Relaxed structures: Ag9In4 with Cu on 7 of 36 Ag sites and Zn on 3 of 16 In sites

The cell and atoms relaxed within their starting symmetry. The learned potential PET-MAD chose the sites of any additives.

The crystal (Ag29Cu7In13Zn3), relaxed in r2SCAN:
52
Lattice="9.7046 -0.0214 -0.0019 -0.0213 9.6858 0.021 -0.002 0.021 9.6693" pbc="T T T"
Ag 6.303 9.666 0.025
Ag 9.635 3.456 0.076
In 3.125 3.023 0.318
In 6.835 6.753 0.477
Cu 8.775 8.779 0.92
Ag 1.064 1.062 1.03
Cu 8.139 1.519 1.537
Ag 4.838 4.921 1.492
Ag 1.597 8.045 1.641
Ag 1.819 5.238 1.843
Ag 7.623 4.301 1.947
Ag 4.5 7.761 1.884
Ag 5.478 1.966 1.951
In 9.137 6.731 2.937
In 6.807 9.195 2.926
In 3.144 0.329 2.974
In 0.251 3.045 2.983
Ag 3.186 3.177 3.175
Cu 6.386 6.385 3.307
Ag 9.64 0.012 3.458
Zn 3.783 5.888 3.785
Zn 5.771 3.896 3.903
Ag 7.671 1.943 4.296
Ag 1.805 7.839 4.448
Ag 8.183 4.827 4.842
Ag 1.358 4.941 4.779
Ag 4.834 8.203 4.782
Ag 4.919 1.39 4.884
Ag 1.699 1.757 5.111
Ag 7.66 7.718 5.386
Zn 5.797 5.777 5.781
In 3.651 3.669 5.993
Ag 9.67 9.596 6.316
Cu 6.413 3.281 6.404
Ag 3.232 6.46 6.459
In 6.891 0.455 6.747
In 9.144 2.916 6.738
In 0.322 6.802 6.736
In 3.01 9.276 6.738
Ag 7.706 5.387 7.716
Ag 5.482 7.738 7.711
Ag 4.616 1.764 7.857
Ag 1.666 4.554 7.874
Ag 1.664 1.694 7.978
Cu 8.171 8.171 8.182
Ag 4.924 4.836 8.287
Cu 0.928 8.784 8.744
Cu 8.816 0.911 8.775
In 6.859 2.919 9.197
In 3.025 6.756 9.272
Ag 9.68 6.306 9.622
Ag 3.469 9.646 9.672
